Relaxed surfaces of PtGaGe (F-43m)

Miller indices refer to the conventional cell with roughly a = 6.0 Å. A slab's termination, or an adsorbate's site, needn't be the most stable one. Unless it was free, the lattice is the bulk crystal's, which may come from another functional.

A (111) slab (3 Ga, 3 Ge and 3 Pt atoms), relaxed in RPBE with the first 3 atoms held:
9
Lattice="4.3033 0 0 -2.1516 3.7267 0 0 0 23.004" pbc="T T F"
Ga 0 0 10.624
Pt 0 2.484 11.502
Ge 2.152 1.242 12.38
Ga 2.152 1.242 7.194
Pt 0 0 8.002
Ge 0 2.484 8.836
Ga 0 2.484 14.175
Pt 2.152 1.242 14.993
Ge 0 0 15.809

A (111) slab with CO added as an adsorbate (1 C, 9 Ga, 9 Ge, 1 O and 9 Pt atoms), relaxed in RPBE with the first 18 atoms held:
29
Lattice="0 7.4535 0 -6.4549 3.7267 0 0 0 23.004" pbc="T T F"
Ge 0 0 5.945
Ge -2.152 3.727 5.945
Ge -4.303 7.453 5.945
Pt -2.152 1.242 6.761
Pt -4.303 4.969 6.761
Pt 0 4.969 6.761
Ga -4.303 2.484 7.579
Ga 0 2.484 7.579
Ga -2.152 6.211 7.579
Ge -2.152 1.242 9.374
Ge -4.303 4.969 9.374
Ge 0 4.969 9.374
Pt -4.303 2.484 10.252
Pt 0 2.484 10.252
Pt -2.152 6.211 10.252
Ga 0 0 11.13
Ga -2.152 3.727 11.13
Ga -4.303 7.453 11.13
Ge 0 2.394 12.88
Ge -4.379 2.528 12.877
Ge -2.073 6.256 12.88
Pt -2.149 3.724 13.745
Pt -4.301 7.452 13.745
Pt -0.006 0.003 14.193
Ga -2.3 1.328 14.546
Ga -4.155 5.05 14.536
Ga -6.452 8.526 14.538
C -6.441 11.171 16.1
O -6.428 3.711 17.263

A (111) slab (9 Ga, 9 Ge and 9 Pt atoms), relaxed in RPBE with the first 18 atoms held:
27
Lattice="0 7.4535 0 -6.4549 3.7267 0 0 0 23.004" pbc="T T F"
Ge 0 0 5.945
Ge -2.152 3.727 5.945
Ge -4.303 7.453 5.945
Pt -2.152 1.242 6.761
Pt -4.303 4.969 6.761
Pt 0 4.969 6.761
Ga -4.303 2.484 7.579
Ga 0 2.484 7.579
Ga -2.152 6.211 7.579
Ge -2.152 1.242 9.374
Ge -4.303 4.969 9.374
Ge 0 4.969 9.374
Pt -4.303 2.484 10.252
Pt 0 2.484 10.252
Pt -2.152 6.211 10.252
Ga 0 0 11.13
Ga -2.152 3.727 11.13
Ga -4.303 7.453 11.13
Ge 0 2.48 12.917
Ge -2.148 6.213 12.917
Ge -4.307 9.94 12.917
Pt -2.152 3.726 13.756
Pt -4.304 7.453 13.756
Pt -0.001 7.453 13.765
Ga -4.3 4.97 14.543
Ga -0.001 4.965 14.542
Ga -2.155 8.696 14.542
